Relaxed surfaces of Cs3AgI2 (P-3m1)

Miller indices refer to the conventional cell with roughly a = 6.5 Å, c = 7.9 Å. A slab's termination, or an adsorbate's site, needn't be the most stable one. Unless it was free, the lattice is the bulk crystal's, which may come from another functional.

A (10-10) slab (3 Ag, 9 Cs and 6 I atoms), relaxed in r2SCAN with the first 6 atoms held:
18
Lattice="6.4668 0 0 0 7.9225 0 0 0 31.3143" pbc="T T F"
Ag 3.233 0 13.79
Cs 3.233 3.961 13.79
I 0 2.611 15.657
Cs 0 6.619 15.657
Cs 3.233 1.304 17.524
I 3.233 5.311 17.524
Cs 0 3.654 8.256
Ag 0 7.594 8.284
I 3.233 2.742 10.027
Cs 3.233 6.761 10.053
I 0 5.275 11.945
Cs 0 1.271 11.956
Ag 0 0.059 19.401
Cs 0 4.021 19.385
Cs 3.233 6.481 21.248
I 3.233 2.515 21.277
Cs 0 1.645 23.059
I 0 5.621 23.114

A (21-32) slab (6 Ag, 18 Cs and 12 I atoms), relaxed in r2SCAN:
36
Lattice="10.2267 0 0 -2.0483 15.0282 0 0 0 25.7426" pbc="T T F"
I -0.244 3.988 8.191
Cs -1.257 11.494 8.245
I 1.791 14 8.233
Cs 6.858 1.527 8.298
Cs 2.837 6.407 8.288
Ag 5.888 8.967 8.297
I 0.107 8.454 10.024
Cs 3.229 10.937 10.047
I 6.272 13.457 10.005
Cs 1.161 0.972 10.054
Ag 4.209 3.45 10.12
Cs 7.283 5.973 10.089
I 4.06 7.457 11.947
Ag -0.05 12.478 11.926
Cs 3.01 14.966 11.947
I 8.092 2.478 11.984
Cs 0.929 4.995 11.986
Cs 7.138 9.972 11.979
I 2.131 1.698 13.759
Cs 5.165 4.238 13.795
Ag 8.225 6.727 13.816
Cs 1.036 9.233 13.764
I 4.114 11.747 13.795
Cs 7.245 14.21 13.757
Ag 6.014 0.726 15.623
Cs 9.062 3.204 15.689
I 1.903 5.748 15.738
Cs 4.945 8.267 15.696
I 8.068 10.75 15.719
Cs 0.891 13.231 15.653
Cs 3.365 2.649 17.444
Ag 2.286 10.237 17.445
I 6.384 5.204 17.51
Cs -0.795 7.71 17.498
Cs 5.338 12.798 17.455
I 0.241 0.189 17.552

A (01-14) slab (6 Ag, 18 Cs and 12 I atoms), relaxed in r2SCAN:
36
Lattice="6.4668 0 0 0 23.7612 0 0 0 25.7725" pbc="T T F"
I 0 5.569 8.187
Cs 0 9.53 8.247
Cs 0 1.637 8.272
Ag 0 13.514 8.326
Cs 0 17.519 8.342
I 0 21.444 8.265
I 3.233 10.415 9.999
Cs 3.233 14.353 10.042
I 3.233 2.456 10.072
Cs 3.233 6.396 10.095
Ag 3.233 18.323 10.12
Cs 3.233 22.256 10.1
Ag 0 0.076 11.969
Cs 0 4.016 11.985
I 0 7.966 11.982
Cs 0 11.942 11.974
I 0 15.927 11.952
Cs 0 19.893 11.998
Cs 3.233 1.264 13.788
Ag 3.233 5.204 13.803
Cs 3.233 9.148 13.775
I 3.233 13.114 13.82
Cs 3.233 17.099 13.798
I 3.233 21.075 13.79
I 0 2.824 15.7
Cs 0 6.785 15.672
Ag 0 10.718 15.652
Cs 0 14.689 15.731
Cs 0 22.645 15.677
I 0 18.626 15.773
Cs 3.233 11.523 17.431
Ag 3.233 15.527 17.447
Cs 3.233 3.643 17.501
I 3.233 7.597 17.507
Cs 3.233 19.511 17.526
I 3.233 23.472 17.586

A (10-12) slab (5 Ag, 15 Cs and 10 I atoms), relaxed in r2SCAN:
30
Lattice="6.4668 0 0 0 13.7195 0 0 0 29.3646" pbc="T T F"
I 3.233 4.607 8.223
I 3.233 13.694 8.175
Cs 0 2.304 8.289
Cs 0 6.863 8.296
Ag 3.233 9.154 8.315
Cs 0 11.422 8.263
Cs 3.233 2.297 11.425
Ag 0 4.576 11.431
Cs 3.233 6.852 11.431
I 0 9.134 11.443
Cs 3.233 11.443 11.444
I 0 0.02 11.464
I 3.233 4.555 14.642
Ag 3.233 0.003 14.682
Cs 0 2.276 14.662
Cs 0 6.863 14.682
I 3.233 9.17 14.723
Cs 0 11.449 14.702
Cs 3.233 2.282 17.921
I 0 4.591 17.922
Cs 3.233 6.873 17.934
Ag 0 9.149 17.933
Cs 3.233 11.428 17.94
I 0 13.705 17.9
Ag 3.233 4.571 21.049
Cs 0 2.303 21.101
Cs 0 6.862 21.068
I 3.233 9.118 21.142
Cs 0 11.421 21.076
I 3.233 0.031 21.189

A (11-20) slab (5 Ag, 15 Cs and 10 I atoms), relaxed in r2SCAN:
30
Lattice="7.9225 0 0 0 11.2008 0 0 0 29.3135" pbc="T T F"
Cs 3.961 0 8.246
I 5.316 3.718 8.178
I 2.607 7.483 8.178
Ag 0 0 8.278
Cs 1.319 3.74 8.261
Cs 6.603 7.461 8.261
I 2.619 1.87 11.429
Cs 6.617 1.87 11.415
Ag 0 5.6 11.402
Cs 3.961 5.6 11.394
Cs 1.305 9.33 11.415
I 5.303 9.33 11.429
Ag 0 0 14.657
Cs 3.961 0 14.657
Cs 1.309 3.733 14.657
I 5.317 3.744 14.657
I 2.605 7.457 14.657
Cs 6.614 7.468 14.657
I 2.619 1.87 17.885
Cs 6.617 1.87 17.899
Ag 0 5.6 17.912
Cs 3.961 5.6 17.919
Cs 1.305 9.33 17.899
I 5.303 9.33 17.885
Ag 0 0 21.036
Cs 3.961 0 21.067
Cs 1.319 3.74 21.052
I 5.316 3.718 21.135
I 2.607 7.483 21.135
Cs 6.603 7.461 21.052

A (10-11) slab (6 Ag, 18 Cs and 12 I atoms), relaxed in r2SCAN:
36
Lattice="10.2267 0 0 -4.0892 12.2701 0 0 0 30.0995" pbc="T T F"
Ag 10.169 0.018 8.352
Cs 7.305 2.182 8.997
Cs 5.164 8.827 8.972
I 4.403 4.919 9.568
I 2.016 10.893 9.746
Cs 2.916 0.988 10.26
Cs 1.169 7.183 10.542
I -0.078 3.545 11.188
I -2.061 9.372 11.244
Cs 5.104 11.927 12.038
Cs 7.096 5.771 12.173
Ag 6.132 2.026 12.728
Ag 4.096 8.205 12.783
Cs 3.105 4.405 13.439
Cs 1.024 10.6 13.515
I 2.069 0.703 14.226
I 0.086 6.828 14.288
Cs 9.2 3.057 15.033
Cs -3.059 9.214 15.067
I 6.055 5.444 15.812
I 4.073 11.568 15.873
Cs 5.117 1.671 16.584
Cs 3.036 7.866 16.66
Ag 2.045 4.066 17.316
Ag 0.009 10.246 17.372
Cs -0.954 6.501 17.927
Cs 1.038 0.344 18.062
I 8.202 2.899 18.855
I 6.219 8.727 18.911
Cs 4.972 5.088 19.558
Cs 3.225 11.284 19.84
I 4.126 1.378 20.354
I 1.738 7.352 20.532
Cs 0.977 3.444 21.128
Cs -1.164 10.09 21.103
Ag -4.028 12.253 21.747

A (10-13) slab (10 Ag, 30 Cs and 20 I atoms), relaxed in r2SCAN:
60
Lattice="12.9335 0 0 3.2334 18.5754 0 0 0 28.323" pbc="T T F"
Cs 12.937 1.773 8.37
I 3.077 3.826 8.629
I 9.857 3.819 8.615
Cs 6.467 5.724 9.014
Cs 12.932 6.187 9.082
Ag 3.238 8.347 9.421
Ag 9.698 8.356 9.441
Cs 6.465 10.561 9.747
Cs 12.938 10.65 9.786
I 9.699 12.919 10.106
I 3.235 12.964 10.073
Cs 6.52 15.184 10.642
Cs 12.879 15.201 10.651
I 3.234 17.551 10.852
I 9.698 17.454 11.085
Cs 3.434 1.263 11.473
Cs 9.496 1.261 11.464
Ag 12.935 3.381 11.817
Ag 6.465 3.46 12.051
Cs 3.227 5.646 12.183
Cs 9.708 5.633 12.162
I 6.47 7.829 12.501
I 12.932 7.873 12.557
Cs 3.246 10.11 12.871
Cs 9.689 10.12 12.905
I 6.471 12.387 13.314
I 12.929 12.398 13.325
Cs 3.235 14.657 13.657
Cs 9.697 14.616 13.814
Ag 6.467 16.889 14.162
Ag 12.934 16.889 14.162
Cs 12.936 0.587 14.509
Cs 6.465 0.546 14.666
I 3.229 2.816 15.009
I 9.705 2.804 14.998
Cs 12.944 5.083 15.418
Cs 6.454 5.093 15.452
I 9.702 7.329 15.766
I 3.23 7.374 15.822
Cs 6.474 9.556 16.14
Cs 12.926 9.57 16.161
Ag 3.235 11.742 16.272
Ag 9.699 11.822 16.506
Cs 6.266 13.94 16.851
Cs 13.138 13.942 16.859
I 3.236 16.324 17.238
I 9.7 16.227 17.471
Cs 3.18 0.018 17.681
Cs 9.755 0.002 17.672
I 12.934 2.284 18.217
I 6.465 2.239 18.25
Cs 9.695 4.552 18.537
Cs 3.235 4.641 18.576
Ag 12.936 6.846 18.882
Ag 6.462 6.855 18.902
Cs 9.702 9.016 19.241
Cs 3.233 9.479 19.309
I 6.623 11.376 19.694
I 12.776 11.383 19.708
Cs 9.696 13.43 19.953
